Relaxed surfaces of ScSi (Cmcm)

Miller indices refer to the conventional cell with roughly a = 4.0 Å, b = 9.9 Å, c = 3.7 Å. A slab's termination, or an adsorbate's site, needn't be the most stable one. Unless it was free, the lattice is the bulk crystal's, which may come from another functional.

A (101) slab (16 Sc and 16 Si atoms), relaxed in r2SCAN:
32
Lattice="5.4184 0 0 0 9.8917 0 0 0 24.3473" pbc="T T F"
Si 4.68 5.692 7.425
Si 1.971 9.145 7.425
Sc 2.032 6.386 7.575
Sc 4.741 8.451 7.575
Si 3.357 0.764 8.649
Si 0.648 4.182 8.649
Sc 0.653 1.358 8.833
Sc 3.362 3.588 8.833
Si 1.846 5.731 10.189
Sc 4.577 6.336 10.157
Sc 1.867 8.502 10.157
Si 4.555 9.106 10.189
Sc 3.094 1.365 11.45
Sc 0.385 3.581 11.45
Si 0.395 0.807 11.488
Si 3.104 4.139 11.488
Si 4.327 5.753 12.859
Sc 1.627 6.311 12.897
Sc 4.336 8.527 12.897
Si 1.617 9.085 12.859
Si 2.875 0.785 14.158
Sc 0.145 1.39 14.19
Sc 2.854 3.556 14.19
Si 0.166 4.161 14.158
Sc 4.068 6.304 15.515
Sc 1.359 8.533 15.515
Si 1.364 5.709 15.698
Si 4.074 9.128 15.698
Sc 2.69 1.44 16.772
Sc 5.399 3.506 16.772
Si 0.041 0.746 16.923
Si 2.75 4.199 16.923
